Relaxed point defects in Zn2InAgS4 (I-4)

Each is one defect in a periodic cell, named by the atoms that it adds and removes. Nearby atoms may have rearranged, and its site needn't be the most stable one. Unless it was free, the lattice is the bulk crystal's, which may come from another functional.

One Ag vacancy (Ag15In16S64Zn32, charge -1), relaxed in r2SCAN:
127
Lattice="0 -11.2174 -11.1229 -11.2174 0 -11.1229 11.2174 0 -11.1229" pbc="T T T"
Zn -0.001 -8.411 -30.563
S -1.381 -9.674 -29.176
In -5.595 -11.208 -27.8
In 0.033 -11.158 -27.75
Zn 2.753 -8.452 -27.758
Zn -2.751 -8.37 -27.757
In -0.035 -5.666 -27.75
S -4.048 -9.842 -26.428
S 1.451 -9.741 -26.335
S -1.455 -7.078 -26.333
Zn 2.756 -11.159 -25.066
Zn -2.762 -5.661 -25.066
Zn -2.75 -11.174 -24.989
Ag -5.592 -8.41 -25.035
Ag 5.595 -8.414 -25.035
Zn 2.751 -5.649 -24.992
S -1.331 -9.873 -23.719
S 1.333 -6.952 -23.722
S -7.034 -9.957 -23.622
S 4.168 -9.958 -23.622
S -4.17 -6.865 -23.62
S -1.425 -4.36 -23.63
Zn -0.041 -11.167 -22.292
Zn 5.597 -11.206 -22.254
In -2.747 -8.446 -22.313
In 2.744 -8.381 -22.313
Zn 0.041 -5.658 -22.297
Zn -5.598 -5.617 -22.252
Zn -5.598 -11.213 -22.241
In -8.412 -8.415 -22.245
Zn 5.597 -5.61 -22.239
In 2.803 -2.815 -22.248
S -9.964 -9.782 -20.866
S -4.336 -9.77 -20.891
S 1.259 -9.785 -20.878
S 6.864 -9.785 -20.869
S 4.334 -7.054 -20.893
S -6.867 -7.038 -20.869
S -1.262 -7.036 -20.882
S -4.355 -4.173 -20.873
S 1.247 -4.18 -20.882
S -1.26 -1.431 -20.873
Ag -8.412 -11.216 -19.462
Ag -2.806 -11.214 -19.49
Ag 2.799 -11.208 -19.486
Ag 8.42 -11.211 -19.466
Zn -5.602 -8.418 -19.469
Zn -0.003 -8.411 -19.489
Zn 5.601 -8.404 -19.47
Ag -2.799 -5.612 -19.487
Ag 2.805 -5.61 -19.492
Zn 0.007 -2.796 -19.462
S -6.992 -9.66 -18.051
S -1.379 -9.667 -18.066
S 4.231 -9.672 -18.059
S -4.23 -7.15 -18.062
S 1.377 -7.156 -18.067
S 6.991 -7.163 -18.051
S -9.838 -7.148 -18.053
S -6.987 -4.057 -18.06
S -1.379 -4.061 -18.063
S 4.229 -4.064 -18.061
S -4.23 -1.548 -18.06
S 1.365 -1.528 -18.043
Zn -2.807 -8.413 -16.687
Zn 2.806 -8.41 -16.687
In -5.623 -5.616 -16.679
In 0.002 -5.608 -16.694
In 5.619 -5.608 -16.692
Zn -8.423 -2.812 -16.677
Zn -2.793 -2.792 -16.676
Zn 2.802 -2.793 -16.689
Zn 8.415 -2.814 -16.688
In 5.596 -0.001 -16.693
S -4.066 -9.845 -15.314
S 1.546 -9.845 -15.312
S -7.168 -6.981 -15.305
S -1.549 -6.978 -15.31
S 4.064 -6.979 -15.311
S -9.671 -4.246 -15.314
S -4.062 -4.233 -15.312
S 1.547 -4.234 -15.312
S 7.164 -4.245 -15.307
S -7.157 -1.371 -15.31
S -1.546 -1.36 -15.311
S 4.047 -1.358 -15.308
Ag 0 -8.411 -13.914
Zn -2.807 -5.604 -13.901
Zn 2.807 -5.605 -13.905
Ag -5.61 -2.805 -13.898
Ag 0.001 -2.79 -13.913
Ag 5.606 -2.8 -13.928
Zn -8.413 0 -13.902
S -1.428 -9.958 -12.499
S -4.184 -6.866 -12.497
S 1.428 -6.865 -12.498
S -7.046 -4.361 -12.502
S -1.427 -4.347 -12.497
S 4.184 -4.349 -12.498
S -9.791 -1.259 -12.498
S 7.033 -1.256 -12.499
S -4.172 -1.247 -12.502
S 1.425 -1.244 -12.503
In -2.806 -8.409 -11.121
Zn -0.001 -5.606 -11.118
In -2.806 -2.794 -11.124
In 2.796 -2.79 -11.137
In 8.421 -2.816 -11.14
Zn -11.216 0 -11.119
S -6.868 -1.431 -9.751
S -1.25 -1.428 -9.758
S -1.255 -7.04 -9.744
S -4.35 -4.177 -9.747
S 1.258 -4.173 -9.748
S 4.354 -1.429 -9.75
Ag -2.802 -5.606 -8.337
Ag 2.797 -5.611 -8.343
Zn -5.61 -2.803 -8.342
Zn -0.009 -2.809 -8.337
Zn 5.608 -2.801 -8.342
S -1.365 -4.076 -6.917
S -4.231 -1.543 -6.939
S 1.379 -1.544 -6.941
In -0.004 0 -5.573
S -1.548 -1.371 -4.189
Ag 0.002 -2.815 -2.796
Zn -2.808 0 -2.783
